Relaxed structures from a DFT study of atomic Cl adsorbed on Al/Sc-terminated Al3Sc(111) precovered with 12.1 N per nm²

They can include metastable forms and reference structures, such as a clean host or a free molecule. Learned potentials proposed many of the starting structures, and made any amorphous part.

A slab (Al48ClN14Sc16), relaxed in rev-vdW-DF2 with the first 32 atoms held:
79
Lattice="11.5808 0 0 -5.7904 10.0292 0 0 0 22.5" pbc="T T F"
Sc 0 0 6
Al 2.895 0 6
Sc 5.79 0 6
Al 8.686 0 6
Al -1.448 2.507 6
Al 1.448 2.507 6
Al 4.343 2.507 6
Al 7.238 2.507 6
Sc -2.895 5.015 6
Al 0 5.015 6
Sc 2.895 5.015 6
Al 5.79 5.015 6
Al -4.343 7.522 6
Al -1.448 7.522 6
Al 1.448 7.522 6
Al 4.343 7.522 6
Al 1.448 0.836 8.364
Al 4.343 0.836 8.364
Al 7.238 0.836 8.364
Al 10.133 0.836 8.364
Sc 0 3.343 8.364
Al 2.895 3.343 8.364
Sc 5.79 3.343 8.364
Al 8.686 3.343 8.364
Al -1.448 5.85 8.364
Al 1.448 5.85 8.364
Al 4.343 5.85 8.364
Al 7.238 5.85 8.364
Sc -2.895 8.358 8.364
Al 0 8.358 8.364
Sc 2.895 8.358 8.364
Al 5.79 8.358 8.364
Al 4.323 3.926 10.64
Al 7.21 4.167 10.626
Al 2.822 6.743 10.599
Al -1.457 9.272 10.633
Al -0.054 1.626 10.657
Al -1.443 4.313 10.68
Al -4.521 9.066 10.719
Al 1.519 9.353 10.747
Sc 8.731 1.815 10.775
Sc -0.011 6.861 10.776
Al 1.399 4.156 10.857
Sc 5.616 6.524 10.873
Sc 2.772 1.531 11.045
Al -2.982 6.749 11.017
Al 5.852 1.636 11.229
Al 4.321 9.223 11.174
N 1.456 4.198 12.798
Sc 3.29 5.16 12.875
N -3.115 6.715 12.941
Al -0.101 5.103 13.003
N -0.007 6.986 12.997
Al 1.774 7.564 13.07
Sc 8.316 4.712 13.242
N 5.343 6.36 13.227
Al 6.868 7.54 13.249
N 4.26 9.257 13.155
Al 8.472 0.163 13.272
N 5.85 1.456 13.271
Sc -0.242 9.381 13.26
N 2.716 1.355 13.381
Al 4.281 2.368 13.402
Sc 0.154 0.493 13.497
N 8.822 1.986 13.74
Al -1.613 6.965 14.026
Al 4.186 7.627 13.999
Al 1.816 2.9 14.084
Al 7.097 2.425 14.17
Al -3.022 9.698 14.249
N -1.426 4.852 14.268
N -4.66 8.985 14.311
N 3.832 3.856 14.378
Al -1.324 2.994 14.475
N 6.934 4.124 14.649
Al 5.36 4.968 14.646
N -1.565 8.72 14.593
N 0.247 2.196 14.685
Cl 4.688 6.699 16.127

A slab (Al48ClN14Sc16), relaxed in rev-vdW-DF2 with the first 32 atoms held:
79
Lattice="11.5808 0 0 -5.7904 10.0292 0 0 0 22.5" pbc="T T F"
Sc 0 0 6
Al 2.895 0 6
Sc 5.79 0 6
Al 8.686 0 6
Al -1.448 2.507 6
Al 1.448 2.507 6
Al 4.343 2.507 6
Al 7.238 2.507 6
Sc -2.895 5.015 6
Al 0 5.015 6
Sc 2.895 5.015 6
Al 5.79 5.015 6
Al -4.343 7.522 6
Al -1.448 7.522 6
Al 1.448 7.522 6
Al 4.343 7.522 6
Al 1.448 0.836 8.364
Al 4.343 0.836 8.364
Al 7.238 0.836 8.364
Al 10.133 0.836 8.364
Sc 0 3.343 8.364
Al 2.895 3.343 8.364
Sc 5.79 3.343 8.364
Al 8.686 3.343 8.364
Al -1.448 5.85 8.364
Al 1.448 5.85 8.364
Al 4.343 5.85 8.364
Al 7.238 5.85 8.364
Sc -2.895 8.358 8.364
Al 0 8.358 8.364
Sc 2.895 8.358 8.364
Al 5.79 8.358 8.364
Al 1.434 4.102 10.618
Al 2.944 6.719 10.631
Al -4.327 9.247 10.62
Al 4.264 9.218 10.644
Al 5.781 1.652 10.654
Al -1.526 4.152 10.687
Al 7.242 4.267 10.75
Al -2.776 6.647 10.748
Al 1.442 9.15 10.676
Sc 2.897 1.659 10.775
Al -0.096 1.666 10.878
Al 4.396 4.232 10.868
Sc 0.098 6.565 10.907
Sc 5.852 6.831 10.881
Al -1.37 9.132 10.963
Sc 8.583 1.656 11.267
N -0.265 1.677 12.837
N 4.292 4.266 12.82
N 2.838 1.627 12.914
N -1.39 9.13 12.91
Sc 2.44 5.158 13.01
Al 3.95 7.66 13.011
Sc 5.789 9.659 13.083
Al 1.302 2.541 13.229
N 5.741 7.041 13.239
Al 5.765 5.186 13.334
Al -1.361 7.365 13.331
Sc 6.122 0.161 13.365
N 0.248 6.423 13.444
N 8.344 1.567 13.515
Al 4.227 2.605 13.541
Sc 8.681 4.9 13.458
Al -2.87 9.963 13.537
Al 10.027 2.264 14.025
Al 1.603 7.489 14.117
N -2.746 6.73 14.225
Al -4.3 7.554 14.183
Al 6.993 2.614 14.347
N 1.565 3.94 14.32
Al 3.018 9.866 14.277
N 6.965 4.379 14.354
Al -0.002 4.813 14.364
N -4.308 9.336 14.369
N 5.452 1.718 14.451
N -1.512 3.946 14.546
N 1.429 9.134 14.706
Cl 10.221 0.794 15.859

A slab (Al48ClN14Sc16), relaxed in rev-vdW-DF2 with the first 32 atoms held:
79
Lattice="11.5808 0 0 -5.7904 10.0292 0 0 0 22.5" pbc="T T F"
Sc 0 0 6
Al 2.895 0 6
Sc 5.79 0 6
Al 8.686 0 6
Al -1.448 2.507 6
Al 1.448 2.507 6
Al 4.343 2.507 6
Al 7.238 2.507 6
Sc -2.895 5.015 6
Al 0 5.015 6
Sc 2.895 5.015 6
Al 5.79 5.015 6
Al -4.343 7.522 6
Al -1.448 7.522 6
Al 1.448 7.522 6
Al 4.343 7.522 6
Al 1.448 0.836 8.364
Al 4.343 0.836 8.364
Al 7.238 0.836 8.364
Al 10.133 0.836 8.364
Sc 0 3.343 8.364
Al 2.895 3.343 8.364
Sc 5.79 3.343 8.364
Al 8.686 3.343 8.364
Al -1.448 5.85 8.364
Al 1.448 5.85 8.364
Al 4.343 5.85 8.364
Al 7.238 5.85 8.364
Sc -2.895 8.358 8.364
Al 0 8.358 8.364
Sc 2.895 8.358 8.364
Al 5.79 8.358 8.364
Al 4.329 3.983 10.591
Al 7.195 4.154 10.64
Al 2.82 6.741 10.607
Al -0.051 1.619 10.685
Sc 8.693 1.785 10.691
Al -1.436 4.263 10.691
Al -1.441 9.235 10.657
Al 1.434 4.13 10.837
Sc -0.016 6.819 10.794
Al -4.53 9.066 10.753
Al 1.471 9.355 10.82
Al 5.787 1.677 10.878
Sc 5.615 6.543 10.876
Al -2.986 6.69 11.047
Sc 2.844 1.518 11.19
Al 4.28 9.245 11.238
N 1.525 4.118 12.77
Sc 3.336 5.124 12.868
Al -0.04 5.012 13.026
N -3.13 6.572 12.954
N 0.002 6.89 12.978
Al 1.749 7.556 13.068
N 5.321 6.353 13.246
N 4.164 9.31 13.214
Sc 8.338 4.551 13.324
Al 6.888 7.45 13.298
Al 8.38 0.286 13.368
N 2.887 1.275 13.422
Sc -0.253 9.392 13.397
Sc 0.112 0.468 13.551
Al 4.545 2.199 13.58
Al -1.601 6.848 14.015
Al 4.156 7.639 13.99
N 8.861 2.009 14.081
Al 1.988 2.845 14.077
N 5.989 1.215 14.15
N 3.9 3.781 14.34
N -1.368 4.805 14.306
N -4.672 8.945 14.29
Al -3.014 9.622 14.293
Al -1.206 2.978 14.628
N -1.608 8.573 14.619
N 0.386 2.186 14.695
Al 7.179 2.423 14.71
Al 5.357 4.968 14.682
N 6.958 4.191 14.79
Cl 4.6 6.701 16.127

A slab (Al48ClN14Sc16), relaxed in rev-vdW-DF2 with the first 32 atoms held:
79
Lattice="11.5808 0 0 -5.7904 10.0292 0 0 0 22.5" pbc="T T F"
Sc 0 0 6
Al 2.895 0 6
Sc 5.79 0 6
Al 8.686 0 6
Al -1.448 2.507 6
Al 1.448 2.507 6
Al 4.343 2.507 6
Al 7.238 2.507 6
Sc -2.895 5.015 6
Al 0 5.015 6
Sc 2.895 5.015 6
Al 5.79 5.015 6
Al -4.343 7.522 6
Al -1.448 7.522 6
Al 1.448 7.522 6
Al 4.343 7.522 6
Al 1.448 0.836 8.364
Al 4.343 0.836 8.364
Al 7.238 0.836 8.364
Al 10.133 0.836 8.364
Sc 0 3.343 8.364
Al 2.895 3.343 8.364
Sc 5.79 3.343 8.364
Al 8.686 3.343 8.364
Al -1.448 5.85 8.364
Al 1.448 5.85 8.364
Al 4.343 5.85 8.364
Al 7.238 5.85 8.364
Sc -2.895 8.358 8.364
Al 0 8.358 8.364
Sc 2.895 8.358 8.364
Al 5.79 8.358 8.364
Al 5.716 1.718 10.623
Al 1.472 4.173 10.623
Al -4.38 9.145 10.62
Al 1.403 9.135 10.589
Al 4.358 4.214 10.743
Al 7.225 4.26 10.724
Al 2.88 6.723 10.671
Al 4.322 9.264 10.724
Sc 2.832 1.657 10.829
Sc 8.532 1.659 10.797
Al -1.588 4.114 10.771
Sc -0.024 6.566 10.813
Al -2.914 6.657 10.828
Al -0.129 1.701 11.018
Al -1.477 9.137 10.965
Sc 5.65 6.71 11.424
N 3.329 6.992 12.575
N 4.696 4.477 12.737
N 2.931 1.862 12.949
Al 1.647 7.8 12.903
N -1.277 9.235 12.898
Sc 6.266 0.319 12.979
N -0.086 1.646 13.014
Al 4.606 2.644 12.992
Sc 2.7 5.036 13.069
N 0.309 6.556 13.2
Sc -5.417 9.699 13.161
Al 9.902 2.516 13.3
Al 3.191 9.854 13.296
Al -1.296 7.48 13.356
N 8.303 1.541 13.546
Sc 8.524 5.125 13.616
Al 1.395 2.473 13.693
N 6.077 7.127 13.715
Al 3.46 0.35 13.889
Al 4.306 7.699 14.001
Al 0.007 4.969 14.121
Al 5.669 5.28 14.12
N -1.501 4.053 14.151
N 5.389 1.605 14.312
N 1.531 4.088 14.414
Al 6.987 2.513 14.495
N -2.482 6.839 14.52
Al -3.935 7.832 14.521
N -3.893 9.636 14.502
N 7.007 4.269 14.694
Cl 3.934 6.017 15.6

A slab (Al48ClN14Sc16), relaxed in rev-vdW-DF2 with the first 32 atoms held:
79
Lattice="11.5808 0 0 -5.7904 10.0292 0 0 0 22.5" pbc="T T F"
Sc 0 0 6
Al 2.895 0 6
Sc 5.79 0 6
Al 8.686 0 6
Al -1.448 2.507 6
Al 1.448 2.507 6
Al 4.343 2.507 6
Al 7.238 2.507 6
Sc -2.895 5.015 6
Al 0 5.015 6
Sc 2.895 5.015 6
Al 5.79 5.015 6
Al -4.343 7.522 6
Al -1.448 7.522 6
Al 1.448 7.522 6
Al 4.343 7.522 6
Al 1.448 0.836 8.364
Al 4.343 0.836 8.364
Al 7.238 0.836 8.364
Al 10.133 0.836 8.364
Sc 0 3.343 8.364
Al 2.895 3.343 8.364
Sc 5.79 3.343 8.364
Al 8.686 3.343 8.364
Al -1.448 5.85 8.364
Al 1.448 5.85 8.364
Al 4.343 5.85 8.364
Al 7.238 5.85 8.364
Sc -2.895 8.358 8.364
Al 0 8.358 8.364
Sc 2.895 8.358 8.364
Al 5.79 8.358 8.364
Al -2.945 6.747 10.616
Al 4.35 9.218 10.642
Al 0.006 1.699 10.674
Al 5.745 1.663 10.744
Al -1.429 4.072 10.652
Al 1.466 4.105 10.686
Al 4.333 4.136 10.707
Sc 5.759 6.716 10.725
Al 1.361 9.142 10.717
Al -1.439 9.236 10.734
Al 7.269 4.143 10.838
Sc -0.129 6.617 10.844
Al -4.387 9.279 10.774
Al 2.808 6.672 10.908
Sc 8.712 1.589 11.083
Sc 2.802 1.577 11.639
N -4.093 9.548 12.735
N 7.342 4.16 12.796
N 2.846 6.75 12.857
N 5.892 6.827 12.911
Sc -2.479 5.225 13.034
Al -4.082 7.668 12.955
Al 5.775 5.019 13.132
N -0.295 6.527 13.239
Al 1.259 7.586 13.176
Al -1.564 7.912 13.209
Sc 11.319 0.186 13.288
Sc 5.708 0.271 13.338
Sc 2.815 4.748 13.266
N 8.879 1.535 13.499
Al 4.339 7.427 13.636
Al 7.373 2.571 13.654
N 3.066 1.842 13.922
N 1.212 9.058 14.176
Al 2.796 9.863 14.229
Al -2.916 9.985 14.162
N 4.531 4.557 14.322
Al -1.425 2.576 14.352
Al -0.075 5.123 14.438
N 4.345 9.006 14.4
Al 4.558 2.784 14.514
N 0.035 1.623 14.628
N 6.045 1.839 14.562
Al 1.499 2.578 14.644
N -1.672 4.314 14.612
N 1.489 4.361 14.729
Cl -3.585 9.486 16.145

A slab (Al48N14Sc16), relaxed in rev-vdW-DF2 with the first 32 atoms held:
78
Lattice="11.5808 0 0 -5.7904 10.0292 0 0 0 22.5" pbc="T T F"
Sc 0 0 6
Al 2.895 0 6
Sc 5.79 0 6
Al 8.686 0 6
Al -1.448 2.507 6
Al 1.448 2.507 6
Al 4.343 2.507 6
Al 7.238 2.507 6
Sc -2.895 5.015 6
Al 0 5.015 6
Sc 2.895 5.015 6
Al 5.79 5.015 6
Al -4.343 7.522 6
Al -1.448 7.522 6
Al 1.448 7.522 6
Al 4.343 7.522 6
Al 1.448 0.836 8.364
Al 4.343 0.836 8.364
Al 7.238 0.836 8.364
Al 10.133 0.836 8.364
Sc 0 3.343 8.364
Al 2.895 3.343 8.364
Sc 5.79 3.343 8.364
Al 8.686 3.343 8.364
Al -1.448 5.85 8.364
Al 1.448 5.85 8.364
Al 4.343 5.85 8.364
Al 7.238 5.85 8.364
Sc -2.895 8.358 8.364
Al 0 8.358 8.364
Sc 2.895 8.358 8.364
Al 5.79 8.358 8.364
Al 4.339 4.02 10.629
Al 2.847 6.745 10.646
Al -0.037 1.642 10.668
Sc 8.688 1.782 10.665
Al 7.183 4.162 10.67
Al -1.447 4.253 10.7
Al -1.439 9.223 10.662
Al 1.442 4.13 10.845
Sc 5.648 6.574 10.78
Sc -0.023 6.799 10.789
Al -4.498 9.062 10.76
Al 1.457 9.344 10.804
Al 5.784 1.685 10.879
Sc 2.85 1.519 11.145
Al -3.007 6.673 11.122
Al 4.316 9.253 11.106
N 1.514 4.093 12.798
Sc 3.283 5.116 12.913
Al -0.065 4.976 13.022
N -3.154 6.523 13.034
N -0.032 6.855 12.99
Al 1.675 7.568 13.023
N 4.186 9.4 13.071
Al 8.365 0.304 13.291
Sc 8.372 4.483 13.346
N 2.871 1.232 13.416
Sc -0.282 9.369 13.398
Sc 0.166 0.454 13.51
Al 4.539 2.137 13.522
Al 6.883 7.394 13.456
N 5.298 6.363 13.596
Al 4.058 7.708 13.698
N 8.865 1.982 14.086
Al 1.982 2.795 14.075
Al -1.607 6.813 14.06
N 5.982 1.18 14.156
N 3.899 3.715 14.339
N -1.354 4.759 14.339
Al -3.014 9.6 14.328
N -4.678 8.943 14.352
Al -1.195 2.928 14.649
Al 5.413 4.762 14.557
N 0.394 2.137 14.708
Al 7.193 2.347 14.747
N -1.611 8.544 14.651
N 7.019 4.121 14.864
